Relaxed surfaces of Cu2CaSnPbTe4 (F222)

Miller indices refer to the conventional cell with roughly a = 12.7 Å, b = 12.7 Å, c = 12.8 Å. A slab's termination, or an adsorbate's site, needn't be the most stable one. Unless it was free, the lattice is the bulk crystal's, which may come from another functional.

A (001) slab (4 Ca, 8 Cu, 4 Pb, 4 Sn and 16 Te atoms), relaxed in r2SCAN+rVV10 with the first 16 atoms held:
36
Lattice="9.0475 0 0 0.0105 9.0475 0 0 0 25.5425" pbc="T T F"
Ca 4.524 0 10.744
Te 2.287 2.284 10.72
Te 6.794 2.257 10.72
Ca 0.005 4.524 10.696
Te 2.265 6.791 10.72
Te 6.771 6.763 10.72
Cu 3.242 4.542 11.634
Cu 5.817 4.505 11.634
Te 0 0 13.93
Te 4.524 0 13.919
Pb 2.283 2.244 13.919
Sn 6.769 2.243 13.919
Te 0.005 4.524 13.919
Te 4.529 4.524 13.909
Sn 2.289 6.805 13.919
Pb 6.775 6.804 13.919
Te 0 0 7.485
Te 4.529 4.524 7.537
Te 4.524 0 7.629
Pb 2.192 2.214 7.635
Te 0.005 4.524 7.565
Pb 6.866 6.833 7.635
Sn 6.885 2.205 7.742
Sn 2.173 6.842 7.742
Cu 4.544 3.231 9.768
Cu 4.514 5.816 9.768
Cu 0.01 1.546 15.981
Cu 9.048 7.501 15.981
Ca 4.524 0 16.97
Te 6.763 2.349 17.069
Ca 0.005 4.524 17.054
Te 2.295 6.698 17.069
Cu 7.628 0.025 17.238
Te 2.235 2.31 17.209
Te 6.823 6.738 17.209
Cu 1.43 9.022 17.238

A (110) slab (6 Ca, 12 Cu, 6 Pb, 6 Sn and 24 Te atoms), relaxed in r2SCAN+rVV10:
54
Lattice="9.0475 0 0 0 12.797 0 0 0 28.6019" pbc="T T F"
Pb 6.793 2.805 7.551
Te 2.202 12.731 7.58
Te 6.788 12.712 7.551
Sn 2.194 2.75 7.676
Cu 9.009 0.903 8.467
Te 4.518 3.327 9.628
Te 9.012 3.226 9.723
Te 4.606 9.573 9.745
Te 8.975 9.66 9.676
Cu 1.222 11.861 9.822
Cu 7.691 11.875 9.83
Ca 4.498 12.744 9.753
Ca 4.535 6.556 10.026
Cu 8.986 0.936 11.057
Pb 2.21 9.641 11.911
Sn 6.861 9.578 11.919
Te 2.223 0.089 12.02
Te 6.742 0.078 12.077
Sn 6.787 3.077 12.086
Pb 2.284 3.201 12.055
Te 2.263 6.441 12.058
Te 6.804 6.454 12.053
Cu 4.541 7.479 13.021
Te 0.005 3.252 14.301
Te 4.529 3.324 14.301
Cu 3.26 5.63 14.308
Cu 5.799 5.63 14.294
Ca 0.005 6.571 14.301
Te 0.005 9.654 14.301
Te 4.529 9.697 14.301
Ca 0.005 12.747 14.301
Cu 4.517 7.479 15.581
Te 2.316 0.078 16.525
Sn 2.272 3.077 16.516
Pb 6.774 3.201 16.547
Te 6.795 6.441 16.544
Te 2.254 6.454 16.549
Te 6.835 0.089 16.582
Sn 2.197 9.578 16.683
Pb 6.848 9.641 16.691
Cu 0.072 0.936 17.544
Ca 4.523 6.556 18.576
Cu 1.367 11.875 18.771
Cu 7.836 11.861 18.779
Ca 4.56 12.744 18.849
Te 0.046 3.226 18.879
Te 4.452 9.573 18.857
Te 0.083 9.66 18.926
Te 4.54 3.327 18.974
Cu 0.049 0.903 20.135
Sn 6.864 2.75 20.926
Te 6.856 12.731 21.022
Pb 2.265 2.805 21.051
Te 2.27 12.712 21.051

A (001) slab (4 Ca, 8 Cu, 4 Pb, 4 Sn and 16 Te atoms), relaxed in r2SCAN+rVV10 with the first 12 atoms held:
36
Lattice="9.0475 0 0 0.0105 9.0475 0 0 0 27.817" pbc="T T F"
Cu 3.242 4.542 11.623
Cu 5.817 4.505 11.623
Te 0 0 13.919
Te 4.524 0 13.909
Pb 2.283 2.244 13.909
Sn 6.769 2.243 13.909
Te 0.005 4.524 13.909
Te 4.529 4.524 13.898
Sn 2.289 6.805 13.909
Pb 6.775 6.804 13.909
Cu 9.03 1.288 16.194
Cu 0.028 7.76 16.194
Pb 2.441 2.579 7.549
Te 0.346 4.655 7.47
Te 4.819 4.489 7.595
Sn 2.577 6.465 7.65
Cu 4.601 3.196 9.814
Cu 4.559 5.814 9.791
Te 2.335 2.25 10.608
Ca 9.049 4.535 10.568
Te 2.325 6.816 10.637
Te 6.788 6.764 10.726
Te 6.822 2.249 10.806
Ca 4.646 9.039 10.878
Ca 0.134 4.523 16.991
Te 2.293 6.785 17.017
Ca 4.546 0.016 17.128
Te 2.241 2.242 17.1
Te 6.844 2.301 17.181
Te 6.877 6.764 17.212
Cu 1.361 9.024 17.953
Cu 7.784 0.022 18.097
Sn 7.056 1.976 20.164
Te 4.845 0.104 20.269
Pb 6.948 7.035 20.269
Te 0.202 9.015 20.258

A (010) slab (4 Ca, 8 Cu, 4 Pb, 4 Sn and 16 Te atoms), relaxed in r2SCAN+rVV10 with the first 16 atoms held:
36
Lattice="9.0456 0 0 -0.0066 9.0456 0 0 0 25.5513" pbc="T T F"
Te 2.254 2.256 10.742
Te 6.775 2.269 10.742
Sn -0.003 4.523 10.715
Te 2.264 6.777 10.742
Te 6.785 6.789 10.742
Sn 4.523 0 10.769
Cu 3.221 4.516 11.64
Cu 5.818 4.53 11.64
Te 4.523 0 13.943
Ca 2.277 2.244 13.943
Pb 6.764 2.243 13.943
Te -0.003 4.523 13.943
Te 4.519 4.523 13.911
Pb 2.275 6.802 13.943
Ca 6.762 6.801 13.943
Te 0 0 13.974
Te 0 0 7.122
Te 4.519 4.523 7.545
Te -0.003 4.523 7.633
Te 4.523 0 7.682
Ca 2.179 2.207 7.668
Pb 6.886 2.185 7.684
Ca 6.86 6.839 7.668
Pb 2.153 6.861 7.684
Cu 4.521 3.228 9.813
Cu 4.518 5.818 9.813
Cu 0.002 1.394 16.226
Cu 9.037 7.652 16.226
Sn 4.523 0 16.888
Sn -0.003 4.523 16.935
Cu 1.824 0.005 17.124
Te 2.28 2.426 17.092
Te 6.767 2.415 17.119
Te 2.272 6.631 17.119
Te 6.759 6.62 17.092
Cu 7.215 9.04 17.124

A (100) slab (4 Ca, 8 Cu, 4 Pb, 4 Sn and 16 Te atoms), relaxed in r2SCAN+rVV10 with the first 16 atoms held:
36
Lattice="9.0508 0 0 0.0039 9.0508 0 0 0 25.5412" pbc="T T F"
Te 0 0 11.637
Te 4.525 0 11.63
Ca 2.281 2.246 11.63
Sn 6.77 2.244 11.63
Te 0.002 4.525 11.63
Te 4.527 4.525 11.622
Sn 2.285 6.807 11.63
Ca 6.774 6.805 11.63
Cu 3.246 4.537 13.904
Cu 5.809 4.514 13.904
Pb 4.525 0 14.801
Te 2.286 2.285 14.827
Te 6.782 2.27 14.827
Te 2.273 6.781 14.827
Te 6.769 6.766 14.827
Pb 0.002 4.525 14.853
Cu 7.495 0.013 8.495
Te 2.272 2.35 8.456
Te 6.741 2.376 8.534
Pb 0.002 4.525 8.492
Te 2.314 6.675 8.534
Te 6.783 6.701 8.456
Cu 1.56 9.038 8.495
Pb 4.525 0 8.598
Cu 0.001 1.564 9.539
Cu 0.003 7.487 9.539
Cu 4.544 3.241 15.773
Cu 4.511 5.81 15.773
Sn 6.905 2.18 17.816
Sn 2.15 6.871 17.816
Ca 2.199 2.223 17.913
Ca 6.856 6.828 17.913
Te 4.525 0 17.973
Te 0.002 4.525 18.017
Te 4.527 4.525 18.027
Te 0 0 18.199
